Relaxed point defects in Sr2ScAsO6 (Fm-3m)

Each is one defect in a periodic cell, named by the atoms that it adds and removes. Nearby atoms may have rearranged, and its site needn't be the most stable one. Unless it was free, the lattice is the bulk crystal's, which may come from another functional.

One O vacancy (As8O47Sc8Sr16), relaxed in r2SCAN:
79
Lattice="7.8116 0 -7.8116 -7.8116 -7.8116 0 0 7.8116 -7.8116" pbc="T T T"
O 3.89 3.895 -13.788
O -0.012 0 -13.677
Sr 5.903 5.878 -13.69
Sr 1.915 2.005 -13.618
O -0.012 -2.076 -11.708
Sc -0.006 0 -11.689
As 3.888 0 -11.725
O 3.89 1.835 -11.729
O -0.012 2.076 -11.708
O 1.83 3.906 -11.717
Sc 3.91 3.906 -11.717
O 5.964 3.906 -11.717
As 7.799 3.906 -11.717
O 3.89 5.977 -11.706
O -2.102 0 -11.591
O 2.066 0 -11.624
O -0.012 -3.896 -9.888
O 3.987 0 -9.884
O -0.012 3.896 -9.888
Sr -1.953 -1.969 -9.78
Sr 1.971 -1.941 -9.753
O -4.067 0 -9.848
Sr 1.971 1.941 -9.753
Sr -1.953 1.969 -9.78
Sr 1.915 5.807 -9.816
Sr 5.903 1.933 -9.745
O -0.001 0 -9.62
O 3.89 3.917 -9.647
O -0.012 -5.865 -7.812
Sc -0.006 -3.877 -7.812
As 3.888 -3.913 -7.812
O -2.102 -3.779 -7.812
O 2.066 -3.813 -7.812
O 3.987 -2.073 -7.812
O -4.067 -2.037 -7.812
O -0.001 -1.808 -7.812
As -7.671 0 -7.812
Sc -3.827 0 -7.812
O -1.871 0 -7.812
As 0.031 0 -7.812
O 1.885 0 -7.812
Sc 3.978 0 -7.812
O 6.08 0 -7.812
O -0.001 1.808 -7.812
O -4.067 2.037 -7.812
O 3.987 2.073 -7.812
O -2.102 3.779 -7.812
O 2.066 3.813 -7.812
Sc -0.006 3.877 -7.812
As 3.888 3.913 -7.812
O -0.012 5.865 -7.812
O -3.922 -3.895 -5.977
O -0.001 0 -6.003
Sr -1.909 -5.878 -5.878
Sr 1.971 -1.941 -5.87
Sr 1.971 1.941 -5.87
Sr -5.897 -2.005 -5.807
Sr -1.953 -1.969 -5.843
O -4.067 0 -5.775
Sr -1.953 1.969 -5.843
O -0.012 -3.896 -5.735
O 3.987 0 -5.739
O -0.012 3.896 -5.735
O -2.102 0 -4.032
O 2.066 0 -3.999
O -3.922 -5.977 -3.895
O -5.982 -3.906 -3.906
Sc -3.902 -3.906 -3.906
O -1.848 -3.906 -3.906
As -0.013 -3.906 -3.906
O -0.012 -2.076 -3.916
O -3.922 -1.835 -3.917
Sc -0.006 0 -3.934
As 3.888 0 -3.898
O -0.012 2.076 -3.916
Sr -5.897 -5.807 -2.005
Sr -1.909 -1.933 -1.933
O -0.012 0 -1.946
O -3.922 -3.917 -1.835
